Relaxed structures: amorphous SiO2/HfO2 with an oxide layer of 50% Bi and 50% Ti

Each slab has the added oxide between SiO2 below and HfO2 above. Learned potentials melted, quenched and relaxed it. DFT then relaxed only its middle, for up to 12 steps.

A slab (Bi4Hf24O110Si24Ti4), relaxed in r2SCAN:
166
Lattice="10.5 0 0 0 10.5 0 0 0 29" pbc="T T F"
O 0.204 5.249 5.079
O 2.096 7.242 5.212
O 9.776 2.42 5.334
O 10 7.893 5.435
O 7.37 8.236 5.417
O 7.091 1.838 5.48
O 4.869 7.239 5.548
O 8.949 10.359 5.543
Si 0.604 6.722 5.7
Si 10.411 3.842 5.916
Si 8.625 1.405 5.966
Si 8.78 8.806 6.016
O 4.255 3.054 6.084
Si 3.409 7.758 6.057
O 3.461 9.398 6.082
Si 6.324 7.329 6.27
Si 5.748 2.313 6.367
O 1.421 3.504 6.499
O 7.015 5.874 6.459
O 9.135 4.276 6.829
O 5.224 0.851 6.888
Si 2.862 2.906 7.006
Si 3.783 0.12 7.113
O 2.651 1.291 7.075
O 6.499 3.457 7.239
Si 7.624 4.631 7.283
O 0.657 6.54 7.317
O 3.221 7.095 7.535
O 8.755 1.414 7.609
O 6.136 8.044 7.734
O 8.639 8.682 7.665
Si 1.826 6.92 8.358
O 3.176 3.6 8.464
Si 7.291 8.768 8.624
O 3.758 9.966 8.574
O 7.843 4.937 8.847
O 7.026 10.352 8.871
O 1.6 8.388 9.022
Si 8.144 1.04 9.062
O 1.979 5.766 9.463
O 7.396 2.361 9.661
Si 2.663 9.459 9.68
Si 2.585 4.295 9.777
O 9.346 0.573 10.007
O 7.527 7.906 9.954
Si 7.886 3.853 10.061
O 1.443 3.29 10.271
O 1.859 0.176 10.357
O 9.433 3.811 10.431
O 3.432 8.608 10.886
O 3.649 4.497 10.991
Si 0.236 3.572 11.297
O 7.057 4.305 11.367
Si 7.867 7.646 11.492
Bi 0.135 0.251 11.571
O 9.234 6.804 11.692
O 1.167 7.638 11.77
O 0.586 4.974 12.054
O 8.053 9.127 12.144
O 6.717 6.752 12.202
Si 2.716 7.941 12.172
O 0.117 2.3 12.266
Si 0.165 6.497 12.351
Si 3.692 4.959 12.542
Si 6.683 5.187 12.656
O 3.351 6.547 12.689
O 5.187 4.804 13.12
O 2.726 8.99 13.442
O 2.788 4.02 13.514
Si 7.857 9.612 13.684
O 6.741 0.27 13.783
O 0.275 6.671 13.939
O 7.584 4.855 13.973
O 1.346 0.991 14.128
O 9.3 10.083 14.268
O 7.363 8.245 14.448
Ti 2.326 2.565 14.532
O 3.719 1.376 14.684
Ti 2.732 10.214 14.782
Si 0.105 6.363 15.505
Bi 5.89 0.877 15.593
Bi 10.326 0.809 15.705
O 9.731 4.979 15.685
O 4.283 9.587 15.729
Ti 7.943 4.647 15.758
O 9.659 7.61 16.015
Ti 7.933 8.004 16.144
O 1.698 2.793 16.162
O 1.493 9.931 16.169
O 7.277 3.021 16.28
O 1.496 6.367 16.308
Bi 4.279 7.563 16.293
O 7.132 6.301 16.393
O 7.179 9.767 16.51
O 3.026 8.058 17.903
O 5.576 7.86 18.003
O 0.438 1.029 18.089
O 2.969 1.076 18.13
O 3.003 4.585 18.1
O 8.265 4.608 18.095
O 5.752 1.096 18.172
O 8.265 1.117 18.196
O 0.496 4.548 18.234
O 8.121 8.08 18.21
Hf 1.836 2.867 18.343
O 5.756 4.586 18.27
O 0.54 8.103 18.336
Hf 1.691 6.247 18.383
Hf 1.753 9.851 18.406
Hf 7.081 2.862 18.465
Hf 7.033 6.232 18.574
Hf 7.124 9.96 18.562
Hf 4.345 1.087 19.662
Hf 9.684 1.117 19.713
Hf 4.337 4.567 19.687
Hf 9.658 4.569 19.706
Hf 4.35 8.048 19.719
Hf 9.643 8.067 19.739
O 3.218 6.372 19.847
O 3.242 9.755 19.836
O 3.247 2.829 19.886
O 8.504 2.868 19.944
O 8.508 6.311 19.969
O 8.564 9.843 19.978
O 0.563 2.775 20.094
O 5.772 2.793 20.13
O 0.516 6.298 20.146
O 5.769 9.755 20.098
O 0.574 9.916 20.136
O 5.761 6.383 20.173
O 4.638 1.073 21.819
O 9.89 1.074 21.818
O 4.638 4.573 21.821
O 9.889 4.572 21.815
O 4.639 8.072 21.817
O 9.888 8.079 21.817
O 1.918 1.077 22.012
O 7.168 1.071 22.018
O 1.917 4.576 22.014
O 7.165 4.57 22.014
O 1.916 8.078 22.009
O 7.167 8.074 22.016
Hf 0.803 2.826 22.3
Hf 6.052 2.82 22.304
Hf 0.803 6.328 22.298
Hf 6.053 6.322 22.303
Hf 0.8 9.828 22.299
Hf 6.052 9.823 22.303
Hf 3.386 1.074 23.404
Hf 8.64 1.072 23.406
Hf 3.389 4.575 23.405
Hf 8.64 4.571 23.401
Hf 3.386 8.076 23.401
Hf 8.639 8.075 23.404
O 2.241 2.827 23.829
O 4.683 2.823 23.777
O 7.493 2.823 23.831
O 9.934 2.826 23.774
O 2.243 6.328 23.825
O 4.685 6.327 23.777
O 7.495 6.322 23.826
O 9.935 6.327 23.771
O 2.236 9.827 23.828
O 4.677 9.823 23.771
O 7.488 9.823 23.836
O 9.93 9.828 23.773

A slab (Bi4Hf24O110Si24Ti4), relaxed in r2SCAN:
166
Lattice="10.5 0 0 0 10.5 0 0 0 29" pbc="T T F"
O 7.592 0.254 5.118
O 5.003 0.852 5.109
O 8.409 8.034 5.124
O 10.147 10.115 5.344
O 2.281 0.068 5.395
O 7.334 5.437 5.496
O 4.732 4.597 5.558
Si 8.635 9.6 5.646
O 6.743 2.852 5.664
Si 6.46 1.243 5.779
O 2.041 4.934 5.832
Si 3.574 0.929 5.907
O 3.147 2.494 5.862
O 9.927 5.965 5.929
Si 8.407 6.592 5.954
Si 6.264 4.363 6.114
Si 3.355 4.049 6.247
Si 0.918 10.482 6.293
Si 0.693 5.272 6.7
O 0.814 1.424 7.015
O 8.428 9.501 7.255
O 3.861 0.274 7.383
O 6.341 0.931 7.371
O 0.218 3.897 7.365
O 7.872 6.981 7.446
O 0.94 9.397 7.497
O 5.873 8.886 7.562
O 6.105 4.55 7.745
O 3.555 4.084 7.872
O 1.153 6.205 7.927
Si 7.405 8.448 7.951
Si 5.293 10.36 8.024
Si 0.314 2.493 8.106
O 9.287 2.164 8.499
Si 4.897 4.13 8.786
Si 0.583 9.437 9.083
O 1.226 2.615 9.463
Si 0.897 6.559 9.512
O 0.128 7.971 9.485
O 7.491 8.683 9.528
O 9.86 10.391 9.547
O 5.245 0.114 9.59
O 5.337 2.752 9.585
Si 9.064 1.278 9.838
O 4.553 5.116 9.976
O 5.124 7.59 9.985
O 1.908 9.743 9.964
O 7.516 1.26 10.194
O 2.415 6.671 10.168
Si 5.91 1.418 10.309
O 10.239 5.744 10.37
Si 4.011 6.52 10.53
Si 6.584 7.943 10.654
O 7.537 6.664 10.988
O 9.871 1.902 11.119
Si 0.931 2.372 11.056
Si 9.078 6.278 11.469
Si 2.204 10.062 11.528
O 1.968 1.194 11.58
O 5.537 1.118 11.862
O 6.335 9.008 11.86
O 3.73 9.704 11.879
O 4.324 6.562 12.099
O 1.248 3.46 12.209
O 9.651 7.504 12.33
Si 5.219 10.085 12.418
O 8.797 5.017 12.467
O 1.246 9.442 12.659
Bi 9.712 9.372 13.241
Si 4.229 5.867 13.54
O 4.991 4.43 13.613
O 2.605 5.732 13.693
Bi 2.071 2.337 13.819
O 5.228 10.045 14.005
Ti 8.903 5.13 14.267
O 0.21 1.558 14.429
O 0.068 5.804 14.653
O 4.819 6.799 14.69
O 8.119 3.527 14.901
Ti 6.092 3.713 14.949
Si 1.609 5.447 14.896
O 7.834 6.29 15.033
O 5.5 2.143 15.141
O 8.032 0.582 15.167
O 10.092 8.682 15.199
O 1.635 3.852 15.252
Bi 6.124 0.073 15.798
Hf 9.277 1.954 15.797
O 6.903 8.446 16.103
O 2.175 5.975 16.327
Bi 1.517 10.081 16.307
Hf 5.721 6.859 16.438
O 5.588 4.608 16.452
Hf 8.838 7.662 16.48
O 0.013 0.84 17.121
O 10.276 3.408 17.055
O 4.276 8.212 17.132
O 3.119 3.278 17.396
Ti 1.456 4.102 17.352
O 9.886 6.337 17.519
O 3.117 0.305 17.673
O 7.298 6.411 17.716
O 8.169 2.094 17.811
O 1.514 8.55 17.756
O 8.913 9.052 17.893
Hf 2.826 6.925 18.03
Ti 4.766 3.983 18.275
O 5.152 2.16 18.408
O 4.664 5.98 18.374
O 1.581 5.463 18.722
Hf 4.582 9.542 18.723
Hf 10.065 1.99 18.86
O 6.337 0.084 18.974
O 1.24 3.046 18.965
Hf 2.898 1.949 19.136
Hf 6.95 2.097 19.341
O 6.41 4.133 19.33
Hf 10.164 5.875 19.368
O 6.017 8.13 19.426
Hf 7.804 9.256 19.439
Hf 6.672 6.184 19.527
O 0.971 0.629 19.58
O 3.29 8.13 19.654
Hf 1.414 9.192 19.74
O 8.704 0.648 19.945
O 3.749 3.754 19.86
O 9.285 3.996 19.882
O 3.716 0.32 20.047
O 8.476 7.242 19.953
O 0.485 7.562 20.083
O 2.301 2.254 21.573
O 7.55 2.257 21.584
O 2.298 5.758 21.577
O 7.546 5.76 21.59
O 2.297 9.249 21.573
O 7.544 9.252 21.586
O 4.83 2.253 21.774
O 10.077 2.255 21.778
O 4.829 5.753 21.771
O 10.075 5.755 21.778
O 4.826 9.251 21.779
O 10.073 9.25 21.782
Hf 3.716 0.501 22.056
Hf 8.965 0.502 22.068
Hf 3.715 4.002 22.056
Hf 8.962 4.003 22.071
Hf 3.711 7.501 22.059
Hf 8.959 7.503 22.073
Hf 1.055 2.251 23.162
Hf 6.3 2.251 23.168
Hf 1.049 5.751 23.164
Hf 6.294 5.752 23.171
Hf 1.053 9.249 23.163
Hf 6.298 9.251 23.171
O 2.348 0.499 23.527
O 7.595 0.504 23.539
O 2.348 3.998 23.53
O 7.594 3.999 23.545
O 2.348 7.504 23.537
O 5.153 0.503 23.59
O 10.408 0.503 23.591
O 5.151 4.005 23.588
O 10.407 4.005 23.592
O 5.151 7.499 23.59
O 7.594 7.507 23.551
O 10.405 7.499 23.595

A slab (Bi4Hf24O110Si24Ti4), relaxed in r2SCAN:
166
Lattice="10.5 0 0 0 10.5 0 0 0 30" pbc="T T F"
O 1.678 7.81 5.49
O 2.26 10.498 5.722
O 1.025 2.388 5.932
O 1.518 5.007 5.987
O 9.948 6.637 5.955
O 4.038 8.484 6.142
Si 2.509 8.99 6.248
O 7.526 5.428 6.261
Si 1.042 6.544 6.271
Si 2.102 1.363 6.598
O 3.497 2.172 6.587
O 5.216 6.1 6.622
O 5.687 0.768 6.747
O 5.747 3.474 6.662
Si 0.705 3.779 6.707
O 9.637 4.157 6.68
Si 9.001 5.64 6.809
Si 6.244 4.941 7.108
Si 4.978 2.168 7.202
Si 4.938 7.596 7.15
O 6.199 8.6 7.422
O 2.074 9.091 7.8
O 1.365 6.654 7.87
Si 6.011 10.142 7.889
O 1.629 1.094 8.146
O 0.963 3.523 8.309
O 8.922 6.267 8.301
O 4.189 7.248 8.518
O 7.383 0.137 8.557
O 9.574 1.588 8.606
O 6.573 4.87 8.715
O 4.911 2.234 8.845
Si 1.471 7.997 8.796
Si 0.591 2.062 8.949
O 4.709 10.22 8.914
O 10.448 8.305 9.223
Si 8.236 1.189 9.425
O 7.41 2.566 9.498
Si 9.597 6.958 9.628
Si 4.68 1.013 9.919
Si 6.879 3.972 10.039
Si 3.792 7.194 10.045
O 0.16 5.897 10.244
O 2.323 7.853 10.161
O 0.876 1.986 10.511
O 3.639 5.686 10.561
O 3.273 1.04 10.665
O 8.645 7.47 10.832
O 8.345 0.569 10.931
O 4.832 7.985 10.932
O 5.556 3.925 10.999
O 8.088 4.501 10.979
O 5.804 1.039 11.092
Si 2.227 2.024 11.386
O 2.881 3.516 11.419
Si 4.167 4.509 11.548
Si 7.047 0.367 11.908
Bi 1.011 5.619 12.068
O 0.012 3.838 12.151
O 6.509 9.355 12.171
Si 8.948 4.244 12.338
Si 5.696 7.967 12.267
O 6.758 6.753 12.355
Si 8.341 7.215 12.432
O 9.227 5.843 12.841
O 1.937 1.598 12.868
O 4.173 5.064 13.06
O 7.444 0.772 13.425
O 8.286 3.245 13.367
O 8.59 8.327 13.517
O 4.811 7.886 13.607
O 1.356 9.826 14.016
Si 1.403 0.941 14.224
Ti 4.012 6.381 14.38
O 10.447 1.57 14.579
O 2.283 6.939 14.573
O 5.052 0.295 14.724
Ti 8.65 1.864 14.653
Bi 6.827 9.497 14.806
Ti 1.841 8.615 15.283
O 2.506 1.264 15.372
O 8.38 0.183 15.778
Si 3.883 0.42 15.823
O 4.74 5.93 15.879
O 8.226 2.925 16.017
O 3.273 9.38 16.061
O 0.441 8.637 16.378
O 0.318 3.82 16.853
Bi 5.777 4.181 16.886
O 7.756 8.139 17.012
O 4.423 1.17 17.11
Hf 9.243 9.345 17.098
Ti 9.174 4.071 17.271
O 7.545 5.282 17.291
Bi 1.024 1.937 18.235
O 2.838 2.895 18.615
O 9.136 0.091 18.696
O 9.001 2.873 18.66
O 5.233 5.096 18.685
Hf 7.771 6.911 18.722
O 9.668 8.016 18.726
O 6.081 2.693 18.768
O 9.603 5.447 18.773
O 2.498 0.301 18.918
O 5.848 7.651 18.913
O 2.385 7.962 18.87
O 6.039 0.117 19.036
O 2.364 5.481 19.009
Hf 4.26 1.381 19.121
Hf 0.755 6.736 19.348
Hf 4.045 6.754 19.299
Hf 7.619 1.427 19.358
O 0.675 3.007 20.109
Hf 2.503 4.011 20.367
Hf 5.914 4.062 20.403
Hf 9.37 4.112 20.408
O 7.779 8.188 20.401
Hf 5.942 9.167 20.427
Hf 2.385 9.436 20.397
O 7.609 5.432 20.541
Hf 9.526 9.383 20.451
O 4.245 2.885 20.644
O 4.135 8.18 20.714
O 7.677 2.874 20.794
O 0.677 8.121 20.768
O 0.628 0.137 20.866
O 4.187 0.162 20.851
O 7.777 0.173 20.932
O 0.592 5.413 20.913
O 4.196 5.462 20.906
O 2.422 4.28 22.539
O 5.924 4.281 22.54
O 9.424 4.282 22.542
O 2.424 9.531 22.528
O 5.921 9.533 22.528
O 9.424 9.536 22.526
O 2.423 1.557 22.723
O 5.923 1.557 22.726
O 9.423 1.562 22.724
O 2.424 6.804 22.733
O 5.924 6.805 22.732
O 9.424 6.808 22.722
Hf 0.672 0.442 23.01
Hf 4.172 0.441 23.008
Hf 7.673 0.444 23.009
Hf 0.672 5.69 23.023
Hf 4.173 5.691 23.024
Hf 7.674 5.69 23.024
Hf 2.423 3.023 24.118
Hf 5.923 3.023 24.12
Hf 9.424 3.023 24.122
Hf 2.424 8.279 24.115
Hf 5.924 8.28 24.114
Hf 9.424 8.278 24.109
O 0.673 1.874 24.541
O 4.171 1.874 24.539
O 7.673 1.874 24.543
O 0.674 4.316 24.495
O 4.172 4.316 24.493
O 7.672 4.316 24.496
O 0.669 7.129 24.544
O 4.174 7.129 24.547
O 7.677 7.13 24.544
O 0.672 9.569 24.481
O 4.171 9.57 24.482
O 7.67 9.569 24.478

A slab (Bi4Hf24O110Si24Ti4), relaxed in r2SCAN:
166
Lattice="10.5 0 0 0 10.5 0 0 0 29" pbc="T T F"
O 0.426 2.668 5.011
O 3.056 2.138 5.133
O 5.72 2.302 5.076
O 8.345 2.953 5.164
O 6.562 4.777 5.642
Si 6.883 3.196 5.771
Si 4.426 1.811 5.924
Si 9.728 3.36 5.872
Si 1.737 2.535 5.967
O 10.031 4.957 5.997
O 4.343 6.039 5.966
O 3.531 8.483 6.045
O 1.696 6.511 6.145
O 4.562 0.267 6.301
Si 3.181 6.99 6.546
O 1.871 3.975 6.736
Si 5.746 5.693 6.691
Si 0.891 5.282 6.837
O 1.403 1.349 7.043
O 6.633 6.939 7.179
Si 4.098 9.515 7.167
O 4.299 2.592 7.347
O 6.863 2.815 7.366
O 9.836 2.84 7.426
O 9.449 0.381 7.901
Si 0.095 1.511 7.999
O 5.412 4.876 8.052
O 5.341 8.984 8.056
Si 5.512 3.273 8.166
O 3.284 7.019 8.181
O 7.892 8.933 8.228
O 2.936 9.624 8.319
O 0.522 5.616 8.375
Si 6.588 8.017 8.383
Si 8.865 9.914 9.128
Si 2.773 8.219 9.151
O 0.443 1.873 9.517
O 1.262 7.839 9.521
O 5.544 2.839 9.704
Si 0.913 6.268 9.822
O 6.246 7.466 9.861
O 9.464 8.796 10.149
O 8.75 0.617 10.278
O 3.632 8.035 10.475
O 2.108 5.613 10.682
O 10.025 6.33 10.701
Si 10.061 1.476 10.824
O 5.37 9.832 10.836
Si 5.172 8.21 10.865
Si 5.069 3.082 11.252
O 3.537 3.568 11.309
Si 9.478 7.74 11.374
Bi 8.116 4.548 11.463
O 0.699 0.678 11.662
O 9.437 2.695 11.682
O 5.241 1.669 12.018
O 6.116 4.08 11.968
Si 2.632 4.752 12.013
O 8.036 7.42 12.036
Si 4.902 0.105 12.203
O 3.281 0.001 12.427
O 5.344 7.673 12.356
O 10.468 8.081 12.596
O 1.24 4.273 12.651
Si 1.79 0.496 12.848
O 3.604 5.369 13.176
O 8.774 9.883 13.269
O 5.923 10.014 13.322
O 8.595 4.391 13.434
Ti 6.836 8.108 13.37
Bi 7.769 1.267 13.588
O 1.888 1.896 13.671
Si 10.177 9.195 13.761
O 1.101 9.945 13.834
Hf 10.482 3.552 13.99
O 6.611 6.319 14.081
O 9.55 1.846 14.483
Ti 5.034 5.397 14.465
O 10.167 5.279 15.122
O 7.194 8.626 15.089
Si 2.353 2.132 15.256
O 3.864 2.639 15.282
O 6.121 4.068 15.259
O 9.946 8.65 15.253
Hf 7.993 5.125 15.375
O 6.687 1.084 15.581
O 1.285 3.308 15.634
O 4.546 9.329 15.85
O 4.613 6.185 15.98
O 2.1 0.764 16.062
Ti 6.302 9.79 16.1
O 1.847 8.463 16.369
O 8.532 3.643 16.488
Bi 1.234 5.501 16.568
Hf 5.354 2.514 16.66
Si 0.241 8.517 16.659
Ti 3.08 9.83 16.713
O 7.531 6.385 16.845
Bi 8.77 1.679 17.27
O 10.319 7.053 17.253
O 4.249 1.044 17.561
O 6.987 9.721 17.746
O 4.656 4.011 17.819
O 10.418 9.634 17.77
Hf 5.473 5.987 17.887
O 6.859 2.201 18.125
O 0.064 4.693 18.121
Hf 8.844 5.962 18.49
O 3.34 9.376 18.503
O 7.061 4.917 18.614
O 3.543 6.128 18.764
O 5.62 7.591 19.146
O 9.489 2.191 19.156
O 2.23 2.506 19.312
O 8.66 7.682 19.426
Hf 3.618 0.835 19.493
Hf 7.034 9.038 19.645
Hf 3.517 4.082 19.666
Hf 0.09 9.205 19.741
Hf 6.675 3.384 19.801
Hf 0.261 3.533 19.775
O 1.456 7.733 19.767
Hf 3.382 7.852 19.802
O 4.876 2.395 19.956
O 8.995 4.766 20.2
O 8.747 10.111 20.23
O 5.263 10.17 20.228
O 1.722 10.414 20.232
O 1.778 4.877 20.311
O 5.312 4.889 20.298
O 0.026 3.674 21.865
O 3.528 3.674 21.861
O 7.036 3.672 21.865
O 0.025 8.925 21.854
O 3.527 8.926 21.855
O 7.031 8.921 21.857
O 7.029 0.949 22.046
O 0.025 0.952 22.048
O 3.53 0.952 22.05
O 0.024 6.199 22.056
O 3.525 6.199 22.058
O 7.028 6.198 22.057
Hf 1.773 5.085 22.347
Hf 5.276 5.087 22.348
Hf 1.776 10.338 22.335
Hf 5.278 10.335 22.338
Hf 8.777 10.332 22.334
Hf 8.776 5.081 22.351
Hf 0.026 2.417 23.444
Hf 3.529 2.421 23.443
Hf 7.029 2.414 23.444
Hf 0.024 7.673 23.44
Hf 3.524 7.674 23.441
Hf 7.027 7.671 23.443
O 1.778 3.712 23.818
O 5.276 3.713 23.818
O 8.777 3.709 23.826
O 1.773 8.965 23.807
O 5.272 8.967 23.813
O 8.776 8.964 23.812
O 1.776 1.271 23.863
O 5.281 1.27 23.866
O 8.775 1.266 23.864
O 1.773 6.524 23.871
O 5.276 6.526 23.87
O 8.774 6.522 23.874

A slab (Bi4Hf24O110Si24Ti4), relaxed in r2SCAN:
166
Lattice="10.5 0 0 0 10.5 0 0 0 30" pbc="T T F"
O 8.34 2.939 5.457
O 9.342 5.638 5.697
O 2.795 9.296 5.888
O 4.373 0.968 6.045
O 0.24 7.899 6.021
O 0.444 3.66 6.056
Si 9.357 4.074 6.144
O 2.63 5.498 6.162
O 7.881 7.636 6.418
O 5.598 9.187 6.468
O 5.832 3.13 6.586
Si 9.432 7.019 6.564
Si 4.148 9.952 6.593
O 2.979 3.093 6.662
Si 1.805 4.212 6.787
O 5.072 6.774 6.755
Si 1.552 8.604 6.76
Si 4.413 2.364 6.894
Si 7.42 2.819 6.866
Si 6.339 7.835 7.032
Si 3.541 6.37 7.21
O 8.438 3.956 7.542
O 2.469 7.542 7.625
O 0.802 9.751 7.624
O 7.462 1.465 7.799
O 9.897 6.681 8.105
O 1.189 4.68 8.244
O 3.784 10.035 8.185
O 4.423 2.023 8.482
O 3.766 5.393 8.485
O 6.7 7.83 8.61
O 9.77 1.144 8.85
Si 0.62 0.262 8.863
O 1.883 1.278 8.864
Si 3.447 0.871 9.047
Si 0.252 5.694 9.105
Si 8.202 1.289 9.254
O 7.852 10.18 9.509
O 1.614 6.209 9.936
Si 7.343 8.683 9.891
Si 3.206 5.643 9.978
O 9.758 5.376 10.322
O 0.849 10.031 10.292
O 7.783 2.234 10.454
O 8.466 7.676 10.451
O 3.378 0.449 10.639
O 3.389 4.227 10.724
O 3.553 6.94 10.857
O 6.367 8.948 11.145
Si 9.443 6.713 11.303
O 0.313 7.55 11.41
Si 2.057 10.265 11.379
Si 1.948 7.3 11.509
O 5.613 3.125 11.637
Si 7.005 2.31 11.916
O 2.404 8.815 11.982
Si 4.178 3.697 12.059
O 6.67 0.804 12.389
O 1.44 0.641 12.639
Si 6.558 9.676 12.595
O 1.958 6.138 12.676
O 8.883 6.159 12.695
O 3.264 2.613 12.804
O 7.891 3.232 12.895
O 4.36 5.003 13.044
Bi 1.294 3.007 13.301
O 7.955 9.255 13.348
O 5.304 9.134 13.409
Bi 7.291 5.159 13.611
Si 3.086 5.778 13.77
O 0.074 8.791 13.823
Ti 0.929 10.313 14.327
Si 9.103 9.172 14.49
O 2.334 4.569 14.646
O 3.538 6.971 14.679
O 9.693 0.125 15.027
O 1.075 1.912 15.057
Hf 4.497 8.757 15.156
O 2.329 9.646 15.329
O 4.959 0.219 15.499
O 6.232 2.805 15.541
O 8.122 4.916 15.519
O 8.705 8.229 15.726
O 5.913 7.637 15.937
Si 5.219 1.639 16.15
O 3.777 2.395 16.392
O 9.09 2.67 16.541
Ti 7.415 3.716 16.65
Bi 3.233 4.362 16.652
Ti 0.249 2.224 16.757
O 0.615 7.841 17.089
O 3.789 8.225 17.265
Hf 2.004 9.094 17.291
O 1.206 3.835 17.353
O 6.043 5.087 17.373
O 0.927 0.585 17.473
O 6.028 1.299 17.538
Hf 9.175 7.874 17.608
Hf 5.592 7.186 17.794
O 7.278 8.223 18.284
O 7.54 3.463 18.617
O 9.27 6.031 18.685
O 9.49 9.529 18.846
O 4.157 5.815 18.864
O 10.165 2.444 19.034
Hf 0.381 4.718 19.107
Ti 5.497 1.058 19.224
O 4.53 2.724 19.16
O 4.743 9.896 19.16
O 1.799 9.374 19.316
Hf 0.347 0.504 19.448
Hf 5.812 4.474 19.41
O 1.395 6.354 19.494
O 6.51 6.365 19.778
O 7.054 1.189 20.131
O 1.909 4.066 20.275
Hf 8.445 2.657 20.352
Bi 7.919 9.402 20.352
O 1.959 1.036 20.526
Hf 3.045 6.019 20.49
Hf 3.319 9.717 20.548
Hf 8.282 5.978 20.569
Hf 3.176 2.631 20.676
O 7.155 4.18 20.936
O 9.702 4.419 20.853
O 9.505 0.804 20.994
O 9.181 7.748 21.033
O 3.91 7.832 21.01
O 4.429 0.929 21.106
O 4.358 4.406 21.094
O 3.104 2.596 22.708
O 8.355 2.596 22.698
O 3.105 6.095 22.709
O 8.356 6.096 22.698
O 3.104 9.598 22.709
O 8.355 9.597 22.699
O 0.382 2.593 22.898
O 5.63 2.592 22.903
O 0.383 6.093 22.896
O 5.63 6.091 22.902
O 0.381 9.591 22.9
O 5.63 9.592 22.903
Hf 4.517 0.842 23.195
Hf 9.769 0.842 23.183
Hf 4.517 4.341 23.195
Hf 9.769 4.343 23.183
Hf 4.518 7.841 23.194
Hf 9.769 7.842 23.183
Hf 1.852 2.591 24.291
Hf 7.106 2.591 24.285
Hf 1.851 6.091 24.29
Hf 7.106 6.091 24.284
Hf 1.852 9.591 24.291
Hf 7.106 9.591 24.285
O 0.705 0.842 24.711
O 3.146 0.845 24.668
O 5.959 0.841 24.716
O 8.399 0.844 24.655
O 0.705 4.343 24.712
O 3.146 4.342 24.666
O 5.959 4.342 24.716
O 8.399 4.344 24.654
O 0.704 7.841 24.713
O 3.146 7.844 24.665
O 5.958 7.841 24.716
O 8.398 7.843 24.653
